Relaxed structures: amorphous SiO2/HfO2 with an oxide layer of 50% Na and 50% W

Each slab has the added oxide between SiO2 below and HfO2 above. Learned potentials melted, quenched and relaxed it. DFT then relaxed only its middle, for up to 12 steps.

A slab (Hf24Na4O110Si24W4), relaxed in r2SCAN:
166
Lattice="10.5 0 0 0 10.5 0 0 0 29" pbc="T T F"
O 6.755 5.609 5.088
O 3.919 6.022 5.078
O 9.316 6.219 5.096
O 10.026 8.776 5.094
O 8.464 3.611 5.262
O 1.366 6.71 5.261
O 8.96 0.891 5.477
Si 8.218 5.173 5.661
Si 10.4 7.28 5.662
O 2.693 2.35 5.775
O 5.055 3.831 5.829
Si 5.292 5.45 5.762
O 0.951 0.298 5.942
Si 9.948 10.167 5.945
Si 2.692 6.386 6.112
Si 8.991 2.382 6.181
Si 4.161 2.634 6.447
O 4.995 1.237 6.469
Si 1.38 1.749 6.54
O 0.071 2.704 6.454
O 3.12 7.67 7.006
O 5.401 6.365 7.128
O 5.299 9.043 7.081
O 2.547 5.173 7.206
O 8.339 5.241 7.28
O 10.437 7.407 7.293
O 9.418 9.768 7.443
O 8.08 2.36 7.535
Si 5.199 0.071 7.596
Si 4.609 7.704 7.664
O 3.86 3.095 7.969
O 1.715 1.569 8.104
O 6.625 0.3 8.303
Si 9.597 8.398 8.293
Si 3.162 4.442 8.533
O 3.906 0.121 8.574
O 8.208 7.57 8.562
Si 8.342 5.941 8.721
Si 7.428 1.619 8.82
Si 2.65 0.871 9.179
O 4.388 5.136 9.304
O 4.511 7.677 9.303
O 6.246 2.414 9.629
O 1.989 4.255 9.619
O 7.143 5.291 9.563
O 9.687 5.748 9.604
O 10.395 8.872 9.623
O 8.618 1.35 9.888
Si 4.363 6.395 10.328
O 2.299 0.711 10.632
O 2.939 6.219 11.11
Si 2.041 4.824 11.18
Si 6.899 5.278 11.177
Si 9.767 5.946 11.23
Si 10.057 8.971 11.227
Si 6.056 2.392 11.259
O 5.626 6.293 11.349
O 8.644 9.754 11.403
Si 8.462 0.872 11.461
O 0.519 5.051 11.663
O 10.026 7.451 11.697
O 6.886 1.099 11.812
O 6.598 3.817 11.751
O 4.629 2.158 11.896
O 8.306 5.66 11.868
O 2.681 3.639 12.018
Na 1.218 1.552 12.208
O 0.549 9.743 12.245
O 9.389 1.702 12.457
Si 3.75 2.951 13.052
Na 5.756 9.869 13.192
O 1.436 7.968 13.821
O 3.074 1.794 13.923
O 0.68 2.715 13.948
O 1.998 5.234 13.929
Si 0.545 9.313 13.858
O 4.535 4.001 13.968
O 3.982 7.28 14.242
W 9.397 2.438 14.421
O 9.566 8.93 14.352
O 8.757 4.031 14.507
O 7.93 1.285 14.596
O 1.179 10.465 14.75
W 2.31 6.666 14.79
O 6.528 8.431 14.892
O 5.294 0.289 15.207
Hf 1.737 1.767 15.429
O 6.254 2.871 15.798
Hf 8.233 8.611 15.767
W 6.568 1.095 16.049
Hf 4.793 4.285 15.952
O 6.038 5.911 16.009
Hf 4.977 7.697 15.956
O 10.127 2.12 16.067
Na 9.76 5.162 16.22
O 1.082 6.573 16.154
O 3.477 6.014 16.39
O 2.958 3.166 16.463
O 3.265 8.768 16.596
O 7.854 10.324 16.661
O 8.445 6.989 16.818
O 1.811 0.994 17.556
O 5.91 1.15 17.752
O 5.926 7.844 17.822
O 5.677 4.393 17.885
O 0.749 4.582 17.926
Hf 7.083 5.961 17.924
Hf 2.014 6.278 18.015
O 0.644 8.099 18.062
Hf 2.301 9.544 18.148
Hf 2.119 2.956 18.419
O 8.464 4.559 18.402
O 3.103 4.771 18.875
O 3.188 7.607 18.994
O 3.884 10.019 19.217
O 8.969 9.372 19.31
Na 9.852 0.977 19.49
O 3.735 2.425 19.466
Hf 5.247 0.996 19.603
Hf 10.058 4.735 19.555
O 9.006 6.701 19.64
Hf 5.012 8.18 19.569
W 10.139 8.161 19.64
Hf 4.878 4.243 19.651
O 0.711 2.929 19.915
O 5.958 6.195 19.892
O 0.948 6.281 19.984
O 6.223 2.752 20.125
O 1.061 9.524 20.052
O 6.227 9.76 20.111
O 4.998 1.014 21.707
O 10.248 1.019 21.705
O 5.002 4.515 21.708
O 10.252 4.52 21.707
O 5.004 8.02 21.71
O 10.255 8.012 21.708
O 2.273 1.014 21.901
O 7.523 1.015 21.904
O 2.277 4.515 21.903
O 7.527 4.516 21.902
O 2.282 8.014 21.902
O 7.529 8.013 21.904
Hf 1.159 2.765 22.189
Hf 6.409 2.766 22.191
Hf 1.161 6.266 22.192
Hf 6.413 6.264 22.192
Hf 1.162 9.763 22.188
Hf 6.41 9.763 22.192
Hf 3.744 1.013 23.29
Hf 8.994 1.015 23.289
Hf 3.744 4.512 23.292
Hf 8.996 4.515 23.291
Hf 3.748 8.013 23.293
Hf 8.998 8.014 23.292
O 2.595 2.762 23.718
O 5.036 2.764 23.66
O 7.846 2.767 23.719
O 10.286 2.767 23.657
O 2.598 6.265 23.721
O 5.039 6.262 23.661
O 7.849 6.264 23.721
O 10.29 6.264 23.663
O 2.597 9.763 23.717
O 5.039 9.765 23.665
O 7.848 9.763 23.718
O 10.288 9.767 23.656

A slab (Hf24Na4O110Si24W4), relaxed in r2SCAN:
166
Lattice="10.5 0 0 0 10.5 0 0 0 30" pbc="T T F"
O 9.346 1.275 5.542
O 10.116 6.56 5.528
O 10.09 9.16 5.458
O 9.196 4.045 5.674
O 2.081 8.043 5.768
Si 0.441 7.893 6.04
O 7.469 5.895 6.208
Si 9.2 10.285 6.234
Si 9.087 5.543 6.319
O 7.614 9.796 6.33
O 4.703 9.292 6.358
O 5.853 1.203 6.524
Si 9.341 2.633 6.463
O 4.55 5.86 6.515
Si 3.198 8.731 6.84
Si 6.062 10.117 6.87
O 5.995 3.833 6.985
Si 6.083 5.442 6.981
O 8.076 2.392 7.443
O 0.166 2.857 7.365
O 2.293 9.936 7.434
Si 6.465 2.39 7.467
O 10.027 10.475 7.639
Si 3.392 6.002 7.716
O 0.282 7.858 7.681
O 1.754 5.787 7.782
O 9.614 5.577 7.896
O 3.493 7.612 7.993
Si 1.002 10.329 8.334
O 6.267 6.156 8.424
Si 0.398 6.431 8.491
O 6.15 9.936 8.486
O 3.85 4.76 8.686
O 1.461 1.271 8.915
Si 0.568 2.601 8.907
O 6.029 2.026 8.985
O 1.488 3.755 9.543
O 0.762 9.451 9.648
Si 6.245 0.558 9.668
O 9.724 2.372 9.769
Si 3.006 4.171 9.943
Si 6.394 6.043 10.013
O 0.348 6.578 10.131
O 7.758 0.505 10.303
O 6.479 4.467 10.466
O 7.775 6.663 10.613
O 5.044 0.322 10.701
O 3.741 2.976 10.738
O 5.236 6.944 10.743
Si 8.95 1.47 10.864
O 2.942 5.458 10.899
Si 0.872 9.93 11.175
O 2.389 10.398 11.45
O 10.155 0.525 11.559
Si 0.339 6.992 11.749
O 8.168 2.592 11.76
Si 7.023 3.754 11.849
Si 3.965 10.496 11.88
O 0.622 8.559 11.969
Si 7.863 6.526 12.24
Si 4.142 2.864 12.329
Si 5.099 7.545 12.272
O 4.466 9.03 12.383
Si 2.885 5.536 12.509
O 5.716 3.151 12.559
O 9.419 6.811 12.555
O 7.645 4.98 12.719
O 1.359 6.108 12.683
O 3.894 1.339 12.81
O 6.64 7.428 12.862
O 4.033 6.562 13.037
O 3.265 4.044 13.063
Na 10.455 0.183 14.302
O 5.96 0.151 14.377
O 0.98 3.679 14.593
Na 10.045 5.444 14.662
O 1.248 8.861 14.697
O 8.548 0.511 15.456
W 6.829 0.347 15.855
O 1.114 1.252 15.943
O 8.292 6.361 15.859
O 1.18 6.358 15.957
W 1.161 2.995 16.185
W 1.234 8.088 16.255
O 6.274 1.806 16.786
Na 3.881 5.679 16.851
O 6.585 9.423 16.927
O 10.127 3.459 17.029
O 2.702 3.572 16.997
O 6.668 4.431 17.073
O 2.85 8.416 17.063
O 10.234 8.731 17.061
Na 9.87 0.619 17.302
W 7.491 6.003 17.355
O 5.977 6.979 17.599
Hf 6.174 2.91 18.493
O 4.411 1.898 18.7
O 8.507 5.029 18.727
O 8.264 7.433 18.65
O 1.119 2.161 18.834
O 8.197 2.326 18.822
O 4.672 4.473 18.878
O 1.139 7.44 18.921
Hf 6.574 8.773 18.921
O 1.14 9.973 18.943
O 8.302 10.002 18.926
O 1.21 4.668 19.017
O 4.674 9.581 18.983
Hf 2.804 8.727 19.119
Hf 2.88 3.29 19.173
Hf 9.939 3.421 19.173
Hf 9.97 8.637 19.227
O 3.265 7.052 20.137
O 6.334 7.154 20.267
Hf 4.635 0.668 20.373
Hf 8.135 0.887 20.413
O 6.306 1.875 20.35
Hf 1.24 6.027 20.397
Hf 1.137 0.823 20.453
Hf 4.834 5.747 20.453
Hf 8.186 6.069 20.48
O 2.914 1.886 20.687
O 9.904 1.948 20.658
O 9.897 7.185 20.674
O 6.496 9.887 20.802
O 2.971 4.62 20.884
O 6.569 4.675 20.884
O 9.887 4.659 20.868
O 2.889 9.852 20.872
O 9.964 9.898 20.893
O 1.2 0.537 22.538
O 4.712 0.532 22.542
O 8.212 0.536 22.54
O 1.195 5.785 22.535
O 4.711 5.781 22.537
O 8.199 5.787 22.538
O 1.2 3.261 22.729
O 4.703 3.255 22.727
O 8.201 3.26 22.731
O 1.206 8.511 22.724
O 4.708 8.508 22.73
O 8.207 8.51 22.735
Hf 2.952 4.375 23.016
Hf 6.452 4.378 23.021
Hf 9.95 4.379 23.019
Hf 2.957 9.627 23.021
Hf 6.459 9.627 23.024
Hf 9.956 9.631 23.022
Hf 1.201 1.794 24.12
Hf 4.704 1.794 24.121
Hf 8.204 1.794 24.121
Hf 1.203 7.045 24.115
Hf 4.706 7.041 24.119
Hf 8.205 7.041 24.122
O 2.954 0.502 24.489
O 6.46 0.503 24.493
O 9.957 0.503 24.495
O 2.953 2.943 24.546
O 9.951 2.946 24.548
O 2.953 5.752 24.481
O 6.454 5.752 24.494
O 9.95 5.753 24.491
O 2.954 8.192 24.547
O 9.959 8.194 24.548
O 6.45 2.945 24.55
O 6.454 8.193 24.552

A slab (Hf24Na4O110Si24W4), relaxed in r2SCAN:
166
Lattice="10.5 0 0 0 10.5 0 0 0 29" pbc="T T F"
O 8.869 8.301 5.03
O 10.175 5.834 5.152
O 0.759 0.532 5.288
O 0.396 3.266 5.333
O 6.502 7.397 5.277
O 6.655 10.052 5.28
O 6.299 2.237 5.417
O 8.28 4 5.432
O 0.887 8.255 5.592
Si 10.03 7.358 5.718
Si 7.415 8.677 5.675
Si 9.808 4.388 5.826
O 5.803 4.938 5.83
Si 6.811 3.659 6.023
Si 0.844 1.93 6.138
Si 6.358 0.833 6.261
Si 0.954 9.727 6.274
Si 6.037 6.415 6.473
O 2.39 1.992 6.701
O 2.43 9.941 6.941
O 4.859 0.7 6.978
O 4.779 7.23 7.115
O 7.738 0.859 7.16
O 10.222 1.77 7.338
O 9.678 7.114 7.281
O 7.6 8.695 7.317
O 10.159 9.803 7.295
Si 3.263 0.778 7.412
O 9.866 4.404 7.441
O 6.827 3.411 7.62
O 7.197 6.24 7.631
Si 9.21 0.554 7.807
Si 8.287 7.394 8.05
O 2.878 5.903 8.182
O 4.265 3.652 8.439
Si 3.914 7.117 8.458
O 1.582 3.74 8.787
Si 5.825 3.394 8.902
Si 0.018 4.189 8.9
O 3.123 0.877 9.006
Si 2.985 4.491 8.975
O 2.932 8.304 8.999
O 9.286 0.55 9.416
O 8.639 7.475 9.621
O 10.48 5.581 9.722
O 4.854 6.809 9.729
O 5.857 2.01 9.757
O 9.737 3.106 9.794
O 6.275 4.552 9.936
Si 9.983 1.639 10.436
Si 9.941 6.902 10.441
Si 2.605 0.825 10.534
O 0.632 8.022 10.453
Si 2.227 8.339 10.469
O 1.11 1.464 10.65
O 3.269 4.853 10.551
Si 4.076 6.193 11.03
O 2.393 9.809 11.072
Si 5.441 1.82 11.341
O 3.848 1.42 11.406
O 2.978 7.295 11.483
Si 6.241 4.611 11.561
O 9.196 1.479 11.804
O 6.512 0.856 12.046
O 7.737 4.843 12.007
O 9.578 6.677 12.003
O 5.563 3.254 12.097
O 5.236 5.812 12.075
Si 8.009 0.862 12.804
Na 10.305 9.048 12.788
Si 8.841 5.541 12.966
O 8.366 9.885 13.184
O 9.833 4.423 13.514
O 8.057 1.967 14.01
Na 6.833 8.7 14.129
O 8.044 6.284 14.159
Na 2.51 4.445 14.725
O 0.765 8.625 14.728
O 1.014 2.569 14.793
Hf 9.487 2.964 14.913
O 3.899 6.499 15.176
O 5.913 10.319 15.511
O 1.17 6.01 15.608
Hf 7.819 6.026 16.143
W 0.537 7.557 16.07
O 6.389 7.619 16.081
O 2.365 0.429 16.221
O 9.016 4.382 16.296
O 9.957 1.582 16.385
O 9.255 7.488 16.425
W 1.33 1.849 16.504
O 5.922 2.405 16.578
W 4.794 6.889 16.588
O 2.568 3.211 16.737
O 5.975 5.242 16.674
W 5.907 0.729 16.98
O 4.011 8.377 17.32
O 1.206 8.348 17.597
O 7.403 0.472 17.988
Na 9.477 9.851 17.996
O 4.385 0.525 18.104
O 1.035 0.548 18.212
O 0.65 3.055 18.167
O 4.086 5.915 18.156
O 7.926 5.831 18.278
Hf 2.646 9.771 18.311
O 7.791 3.194 18.394
O 0.76 5.62 18.35
O 4.317 3.373 18.596
Hf 2.462 4.226 18.625
Hf 6.097 4.266 18.613
Hf 9.5 4.307 18.609
O 6.06 7.969 19.496
O 9.545 8.047 19.535
O 2.6 8.156 19.688
Hf 7.742 1.604 19.823
Hf 0.774 7.008 19.77
Hf 0.64 1.681 19.855
Hf 4.374 1.74 19.897
Hf 4.328 7.047 19.869
Hf 7.833 7.079 19.865
O 2.407 2.805 20.032
O 6.107 2.852 20.142
O 9.541 2.915 20.09
O 2.696 0.253 20.166
O 9.492 0.39 20.234
O 5.998 5.542 20.225
O 6.029 0.413 20.334
O 2.582 5.597 20.267
O 9.536 5.587 20.29
O 0.79 1.477 21.913
O 4.293 1.472 21.912
O 7.798 1.476 21.916
O 0.793 6.728 21.925
O 4.295 6.723 21.922
O 7.801 6.725 21.921
O 0.797 4.2 22.121
O 4.293 4.196 22.11
O 7.798 4.199 22.116
O 0.797 9.447 22.113
O 4.298 9.445 22.107
O 7.801 9.448 22.11
Hf 2.548 0.062 22.392
Hf 6.049 0.063 22.396
Hf 9.549 0.067 22.399
Hf 2.546 5.314 22.408
Hf 6.046 5.313 22.402
Hf 9.547 5.316 22.409
Hf 0.795 2.725 23.503
Hf 4.294 2.725 23.498
Hf 7.796 2.727 23.503
Hf 0.798 7.981 23.508
Hf 4.299 7.979 23.502
Hf 7.8 7.979 23.503
O 2.543 1.431 23.863
O 6.045 1.432 23.869
O 9.545 1.434 23.873
O 2.547 3.873 23.935
O 6.042 3.873 23.925
O 9.545 3.876 23.935
O 2.548 6.686 23.879
O 6.051 6.683 23.873
O 9.547 6.686 23.883
O 2.551 9.128 23.926
O 6.049 9.125 23.924
O 9.549 9.13 23.93

A slab (Hf24Na4O110Si24W4), relaxed in r2SCAN:
166
Lattice="10.5 0 0 0 10.5 0 0 0 29" pbc="T T F"
O 4.819 0.511 5.094
O 5.513 8.206 5.246
O 2.461 5.691 5.258
O 10.147 10.12 5.334
O 2.208 0.648 5.422
O 3.628 3.132 5.448
O 5.112 5.533 5.435
O 7.657 6.452 5.399
O 1.726 8.403 5.361
O 7.354 10.024 5.362
O 10.402 6.494 5.628
Si 5.764 9.775 5.689
Si 3.611 1.467 5.771
Si 6.106 6.777 5.838
Si 1.202 9.896 5.841
Si 3.704 4.766 5.861
Si 1.471 6.856 5.895
Si 8.765 9.824 6.179
Si 8.962 6.721 6.37
O 8.879 8.307 6.775
O 5.441 9.821 7.296
O 8.666 0.412 7.368
O 3.866 1.414 7.371
O 6.324 6.992 7.443
O 1.096 9.805 7.445
O 8.414 3.063 7.516
O 3.632 4.993 7.481
O 1.766 6.825 7.504
O 8.94 5.704 7.649
Si 5.03 0.634 8.188
O 6.371 1.542 8.238
Si 7.987 1.631 8.165
Si 3.048 6.274 8.326
Si 8.961 4.293 8.446
O 4.09 7.516 8.524
O 1.074 1.467 8.765
O 0.04 3.918 8.807
Si 5.689 7.54 8.91
Si 1.177 10.349 8.946
O 8.625 1.526 9.613
Si 0.978 2.822 9.616
O 6.206 8.841 9.608
O 4.448 0.938 9.708
O 7.92 4.348 9.709
O 2.42 5.842 9.74
O 2.548 9.791 9.666
O 10.492 9.93 9.954
O 2.575 3.024 10.07
O 5.439 3.251 10.158
O 5.7 6.358 10.155
Si 4.083 2.359 10.416
Si 6.882 3.724 10.783
O 0.081 2.555 11.021
Si 9.086 1.823 11.091
Si 2.519 6.311 11.268
Si 2.807 9.498 11.254
O 2.778 7.897 11.471
Si 10.478 9.838 11.626
O 7.825 2.684 11.678
Si 5.363 5.915 11.658
O 10.238 8.211 11.667
Na 6.391 9.416 11.736
O 8.443 6.277 11.765
O 9.285 0.457 11.918
O 3.792 5.495 11.868
O 1.541 10.295 11.942
O 3.941 2.098 12.026
O 6.334 4.647 12
O 1.124 5.907 11.982
O 4.074 10.034 12.14
W 9.922 6.618 12.54
Na 1.713 2.09 12.658
O 5.626 6.883 12.939
Si 4.38 0.88 13.095
O 9.828 4.742 13.424
O 5.869 0.954 13.589
O 10.386 9.794 13.592
Na 6.602 3.129 13.737
O 9.654 7.429 14.095
O 3.291 1.079 14.315
Si 5.261 6.62 14.519
O 3.672 7.115 14.691
O 8.665 2.59 14.771
O 1.016 2.673 14.779
W 10.013 3.684 14.838
O 1.541 5.434 15.109
O 5.328 5.121 15.185
W 10.02 9.292 15.214
O 6.23 7.644 15.254
O 8.24 9.605 15.343
O 1.345 8.296 15.691
Na 7.01 1.01 15.91
W 2.304 6.768 15.883
Hf 2.488 1.708 16.035
O 0.052 0.311 16.082
O 9.782 4.55 16.385
O 9.508 7.878 16.523
Hf 7.346 8.234 16.729
O 3.766 2.844 17.041
Hf 5.229 4.612 17.222
O 3.623 6.284 17.165
O 2.361 0.25 17.301
O 6.53 3.16 17.411
O 6.14 9.62 17.434
O 6.546 6.233 17.538
O 1.251 2.734 17.582
O 1.255 6.36 17.678
O 8.421 1.074 17.877
Hf 10.333 1.123 18.052
Hf 0.09 4.446 18.277
Hf 10.2 7.758 18.399
O 0.216 9.707 18.548
O 8.284 8.126 18.642
O 9.511 2.994 18.989
O 3.975 4.555 19
O 9.399 5.885 18.975
O 3.694 8.437 18.992
Hf 7.498 2.53 19.055
Hf 2.892 2.658 19.132
Hf 2.839 6.362 19.17
Hf 5.41 9.761 19.23
Hf 2.243 9.871 19.165
Hf 7.414 6.361 19.348
O 3.831 0.777 19.359
O 1.286 1.231 19.711
O 1.539 4.538 19.674
O 6.779 4.459 19.735
O 6.448 0.973 19.777
O 1.342 7.844 19.756
O 6.176 7.959 19.858
O 2.597 2.76 21.396
O 7.849 2.761 21.414
O 2.592 6.259 21.396
O 7.845 6.264 21.414
O 2.598 9.774 21.397
O 7.853 9.771 21.415
O 0.067 2.761 21.601
O 5.324 2.763 21.607
O 0.064 6.26 21.597
O 5.319 6.265 21.6
O 0.07 9.762 21.602
O 5.324 9.766 21.606
Hf 1.185 1.013 21.883
Hf 6.439 1.014 21.9
Hf 1.181 4.511 21.88
Hf 6.435 4.513 21.896
Hf 1.179 8.011 21.879
Hf 6.434 8.014 21.897
Hf 3.844 2.762 22.987
Hf 9.101 2.758 22.997
Hf 3.843 6.262 22.985
Hf 9.099 6.259 22.996
Hf 3.847 9.766 22.985
Hf 9.104 9.761 22.997
O 2.55 8.015 23.348
O 2.553 1.018 23.358
O 4.993 1.013 23.419
O 7.808 1.013 23.376
O 10.251 1.01 23.417
O 2.55 4.514 23.353
O 4.989 4.516 23.414
O 7.803 4.512 23.37
O 10.246 4.51 23.415
O 4.989 8.013 23.416
O 7.804 8.013 23.37
O 10.246 8.007 23.412

A slab (Hf24Na4O110Si24W4), relaxed in r2SCAN:
166
Lattice="10.5 0 0 0 10.5 0 0 0 29" pbc="T T F"
O 3.032 5.545 5.088
O 1.016 7.548 5.123
O 3.666 2.724 5.165
O 10.329 9.98 5.314
O 8.821 7.913 5.389
O 4.324 0.111 5.55
O 6.169 8.656 5.513
O 1.853 0.997 5.696
O 9.912 2.078 5.81
O 6.963 6.157 5.753
Si 2.386 6.914 5.77
O 3.54 8.05 5.751
Si 10.304 8.427 5.792
Si 3.625 4.202 5.855
Si 3.38 1.358 6.017
Si 0.332 0.782 6.132
Si 7.364 7.682 6.057
Si 4.714 9.126 6.094
O 7.902 3.769 6.242
O 5.187 4.408 6.222
O 10.488 4.592 6.534
Si 6.7 4.818 6.599
Si 9.413 3.357 6.677
O 2.556 3.998 7.078
O 1.871 6.428 7.254
O 10.494 8.426 7.422
Si 1.29 4.928 7.49
O 3.558 1.579 7.624
O 0.295 0.471 7.735
O 7.48 7.823 7.656
O 4.841 9.188 7.696
O 9.469 2.91 8.238
O 6.757 5.049 8.21
Si 10.331 9.633 8.511
O 4.723 3.605 8.838
O 0.843 4.529 9.009
Si 4.1 2.013 9.055
Si 7.846 8.371 9.111
O 8.842 9.675 9.073
Si 5.119 9.615 9.246
O 5.119 0.751 9.447
Si 5.692 4.798 9.405
Si 10.208 3.47 9.547
O 4.893 6.185 9.711
O 6.556 9.067 9.774
O 0.877 9.986 9.799
O 8.601 7.237 9.925
O 2.811 1.668 10.026
O 0.29 2.134 10.237
O 4.131 8.745 10.211
Si 1.379 0.959 10.411
O 9.118 4.07 10.532
O 6.472 4.304 10.704
Si 4.147 7.188 10.761
O 2.621 6.77 10.923
O 0.109 6.319 11.424
Si 7.877 4.411 11.517
Si 9.149 7.043 11.484
Na 8.566 10.392 11.806
O 1.347 0.71 12.031
O 8.11 5.909 12.046
Si 1.558 6.524 12.158
O 4.921 7.07 12.217
O 9.076 8.351 12.341
O 7.757 3.389 12.716
O 2.08 5.106 12.841
O 9.488 1.348 13.301
Si 0.577 1.433 13.279
O 1.502 7.641 13.254
Na 2.494 9.48 13.311
O 0.999 2.942 13.557
O 6.317 8.738 13.634
Si 5.558 7.296 13.667
O 4.169 0.273 13.812
O 6.852 1.079 14.055
O 6.575 6.144 14.201
Na 10.03 7.515 14.298
Hf 8.22 2.545 14.44
O 1.127 0.517 14.527
W 5.686 10.287 14.466
W 1.856 4.336 14.568
O 8.675 4.566 14.936
O 4.478 7.508 14.891
O 3.51 5.137 15.051
O 0.637 5.294 15.216
O 6.509 3.504 15.757
W 7.311 5.365 15.752
O 9.701 9.321 15.826
O 2.199 3.126 15.926
Si 4.159 6.278 15.959
O 1.964 8.992 16.04
W 0.719 10.206 16.105
O 9.144 2.132 16.201
O 5.551 10.251 16.197
O 8.194 6.806 16.462
O 5.593 5.824 16.585
O 1.081 1.075 17.321
O 3.385 6.766 17.28
Hf 5.666 3.201 17.706
O 7.602 4.54 17.69
Na 5.639 8.4 17.658
O 3.852 4.236 17.804
O 0.441 6.822 17.817
O 7.661 9.358 17.836
Hf 9.204 8.125 17.855
O 4.253 1.77 18.032
Hf 2.292 2.894 17.983
Hf 9.033 2.958 17.975
O 0.398 3.862 17.979
O 0.387 9.343 17.982
O 3.679 9.341 17.977
Hf 2.117 8.113 18.154
O 7.078 1.927 18.354
O 9.382 1.437 19.219
Hf 3.858 0.207 19.295
Hf 7.576 0.156 19.295
Hf 0.426 5.442 19.295
Hf 3.934 5.608 19.303
O 5.652 6.703 19.289
O 8.887 6.778 19.281
Hf 0.508 0.311 19.416
O 2.147 1.514 19.537
Hf 7.295 5.613 19.453
O 2.261 6.72 19.611
O 5.702 4.12 19.675
O 2.182 4.221 19.746
O 9.126 4.259 19.819
O 5.712 9.962 19.781
O 2.107 9.441 19.869
O 9.248 9.46 19.855
O 0.427 0.146 21.469
O 3.934 0.148 21.464
O 7.437 0.142 21.473
O 0.424 5.393 21.469
O 3.933 5.393 21.465
O 7.429 5.392 21.469
O 3.936 8.123 21.649
O 0.428 2.869 21.658
O 3.931 2.871 21.658
O 7.428 2.864 21.658
O 0.432 8.121 21.66
O 7.438 8.118 21.66
Hf 2.185 9.24 21.947
Hf 5.688 9.24 21.947
Hf 2.178 3.989 21.951
Hf 5.682 3.989 21.952
Hf 9.177 3.987 21.951
Hf 9.185 9.241 21.958
Hf 0.43 1.404 23.05
Hf 3.932 1.405 23.047
Hf 0.429 6.655 23.049
Hf 3.932 6.658 23.042
Hf 7.43 1.404 23.053
Hf 7.431 6.653 23.051
O 2.186 0.116 23.415
O 5.682 0.117 23.416
O 9.185 0.115 23.43
O 2.179 5.368 23.415
O 5.682 5.367 23.421
O 9.179 5.364 23.421
O 2.179 2.557 23.478
O 5.68 2.558 23.482
O 9.178 2.556 23.478
O 2.185 7.807 23.472
O 5.68 7.808 23.473
O 9.182 7.805 23.485
